Relaxed structures: Imm2 Cu2SnTe3(101) on Pnma BiCuS2(001)

1 cell of Cu2SnTe3(101) on 2 of BiCuS2(001), with [10-1] along [1-10]; the film is strained by +4.4% and −4.2% in the plane and +0.0% along its normal. The learned potential PET-MAD placed the film on the substrate, for up to three pairs of terminations. DFT then relaxed up to 6 Å on each side of the interface, with the rest of the substrate held and the rest of the film rigid, and the same atoms of each slab alone.

The interface (16 Bi, 24 Cu, 32 S, 4 Sn and 12 Te atoms), relaxed in r2SCAN+rVV10:
88
Lattice="3.8918 6.1787 0 -3.8918 6.1787 0 0 0 53.76" pbc="T T F"
S -0.973 5.334 6.589
S 2.918 5.334 6.589
Cu -0.971 7.437 7.284
Cu 2.921 7.437 7.284
S 0.976 2.244 7.764
S 0.976 8.422 7.764
Bi -2.92 4.765 8.287
Bi 0.972 4.765 8.287
Bi -0.976 7.648 10.265
Bi 2.916 7.648 10.265
S -0.973 3.982 10.742
S -0.973 10.161 10.742
Cu -2.919 4.657 11.803
Cu 0.973 4.657 11.803
S -2.919 6.933 11.918
S 0.973 6.933 11.918
S 0.973 3.844 13.934
S 0.973 10.022 13.934
Cu 0.973 1.568 14.049
Cu 0.973 7.747 14.049
S -0.973 7.033 15.1
S 2.919 7.033 15.1
Bi -0.973 4.52 15.632
Bi -0.973 10.699 15.632
Bi 0.973 1.659 17.412
Bi 0.973 7.837 17.412
S -2.919 5.324 17.944
S 0.973 5.324 17.944
Cu -0.973 4.611 18.995
Cu -0.973 10.789 18.995
S -0.973 2.335 19.11
S -0.973 8.514 19.11
S -0.973 5.424 21.127
S 2.919 5.424 21.127
Cu -0.973 7.7 21.241
Cu 2.919 7.7 21.241
S 0.973 2.235 22.292
S 0.973 8.414 22.292
Bi -2.919 4.748 22.824
Bi 0.973 4.748 22.824
Bi -0.973 7.609 24.604
Bi 2.919 7.609 24.604
S -0.973 3.944 25.136
S -0.973 10.122 25.136
Cu -2.919 4.657 26.187
Cu 0.973 4.657 26.187
S -2.919 6.933 26.302
S 0.973 6.933 26.302
S 0.973 3.844 28.319
S 0.973 10.022 28.319
Cu 0.973 1.568 28.433
Cu 0.973 7.747 28.433
S -0.969 7.059 29.504
S 2.919 7.056 29.509
Bi -0.965 4.536 30.028
Bi -0.964 10.701 29.969
Bi 1.016 1.683 31.818
Bi 1.003 7.828 31.861
S -2.926 5.318 32.314
S 0.876 5.294 32.352
Cu -1.019 10.68 33.151
Cu -1.058 4.486 33.283
S -0.927 2.28 33.615
S -0.944 8.431 33.58
Sn 2.833 5.577 35.459
Cu -1.178 3.338 35.695
Cu -1.047 7.586 35.721
Te 1.307 3.332 36.545
Te -2.279 5.482 36.527
Te 1.316 7.609 36.723
Cu -2.463 5.397 39.099
Cu 1.332 7.525 39.247
Sn 1.388 3.485 39.312
Te -0.084 1.145 39.953
Te -0.118 5.652 40.158
Te 0.17 9.589 40.191
Cu -0.043 5.425 42.701
Cu 0.042 9.513 42.742
Sn 0.067 1.399 42.805
Te 2.432 5.292 43.482
Te -1.468 3.546 43.665
Te -1.172 7.488 43.713
Cu -1.458 3.407 46.24
Cu -1.449 7.473 46.271
Sn 2.417 5.427 46.382
Te 0.966 3.202 47.138
Te 0.984 7.668 47.133
Te -2.702 5.435 47.207

The strained slab of Imm2 Cu2SnTe3(101) alone (8 Cu, 4 Sn and 12 Te atoms), relaxed in r2SCAN+rVV10:
24
Lattice="3.8918 6.1787 0 -3.8918 6.1787 0 0 0 25.6" pbc="T T F"
Sn 2.822 5.54 6.745
Cu -1.135 3.368 8
Cu -1.092 7.448 8.001
Te 1.362 3.328 8.05
Te -2.506 5.424 8.282
Te 1.372 7.496 8.281
Cu -2.536 5.421 10.836
Cu 1.293 7.514 10.838
Sn 1.386 3.508 10.883
Te -0.126 1.189 11.597
Te -0.151 5.636 11.798
Te 0.138 9.572 11.831
Cu -0.076 5.408 14.341
Sn 0.034 1.383 14.445
Cu 0.009 9.497 14.382
Te 2.4 5.275 15.122
Te -1.5 3.529 15.305
Te -1.204 7.472 15.353
Cu -1.49 3.391 17.88
Cu -1.481 7.457 17.91
Sn 2.385 5.411 18.022
Te 0.934 3.186 18.777
Te -2.734 5.419 18.847
Te 0.952 7.652 18.772
